Relaxed point defects in Cd3Te2S (Imm2)

Each is one defect in a periodic cell, named by the atoms that it adds and removes. Nearby atoms may have rearranged, and its site needn't be the most stable one. Unless it was free, the lattice is the bulk crystal's, which may come from another functional.

One S vacancy (Cd36S11Te24), relaxed in r2SCAN+rVV10:
71
Lattice="0 0 -12.5146 -13.3596 0 0 -13.3596 13.3859 -12.5146" pbc="T T T"
Cd -15.538 11.314 -21.651
Cd -24.541 11.356 -21.749
Cd -20.037 11.348 -21.611
Te -15.54 8.773 -20.381
Te -20.062 8.892 -20.189
Te -11.142 8.942 -20.205
Cd -17.744 8.716 -18.614
Cd -13.432 8.705 -18.535
Cd -8.925 8.782 -18.452
S -17.8 6.694 -17.075
Te -17.761 11.144 -17.126
Te -13.35 11.155 -17.099
S -13.369 6.694 -17.002
S -8.956 6.694 -16.998
Te -22.336 11.194 -17
Cd -20.028 6.694 -15.757
Cd -15.62 6.694 -15.68
Cd -11.15 6.694 -15.617
Cd -20.002 11.332 -15.441
Cd -15.562 11.327 -15.371
Cd -24.573 11.254 -15.257
Te -6.702 4.488 -13.998
Te -20.061 8.9 -13.998
Te -15.562 4.497 -13.921
Te -15.562 8.89 -13.921
Te -11.333 4.568 -13.76
Te -11.333 8.819 -13.76
Cd -0.031 0.001 -12.512
Cd -17.84 4.633 -12.289
Cd -8.941 4.603 -12.313
Cd -17.84 8.755 -12.289
Cd -8.941 8.784 -12.313
Cd -13.567 5.165 -11.955
Cd -13.567 8.222 -11.955
Te -13.39 2.366 -10.914
S -8.658 6.694 -10.852
Te -13.39 11.022 -10.914
Te -8.885 2.193 -10.834
Te -4.458 2.209 -10.804
S -17.692 6.694 -10.815
Te -22.245 11.195 -10.834
Te -17.818 11.179 -10.804
Cd -15.188 6.694 -9.89
Cd -19.823 6.694 -9.437
Cd -11.181 2.032 -9.235
Cd -6.678 2.04 -9.097
Cd -2.179 2.073 -9.137
Cd -10.39 6.694 -9.089
Te -15.54 4.615 -7.866
S -11.163 0.001 -7.695
S -2.212 0.001 -7.664
Te -11.142 4.446 -7.69
Te -6.702 4.496 -7.674
S -6.72 0.001 -7.578
Cd -13.359 0.001 -6.319
Cd -8.987 0.001 -6.289
Cd -4.437 0.001 -6.323
Cd -17.744 4.671 -6.1
Cd -13.432 4.683 -6.02
Cd -8.925 4.606 -5.937
Te -13.35 2.233 -4.584
Te -4.402 2.244 -4.612
Te -8.976 2.193 -4.485
Cd -6.642 2.055 -2.927
Cd -2.202 2.061 -2.856
Cd -11.214 2.133 -2.743
S -6.656 0.001 -1.428
S -2.235 0.001 -1.374
S -11.166 0.001 -1.346
Cd -8.886 0.001 -0.099
Cd -4.468 0.001 -0.043
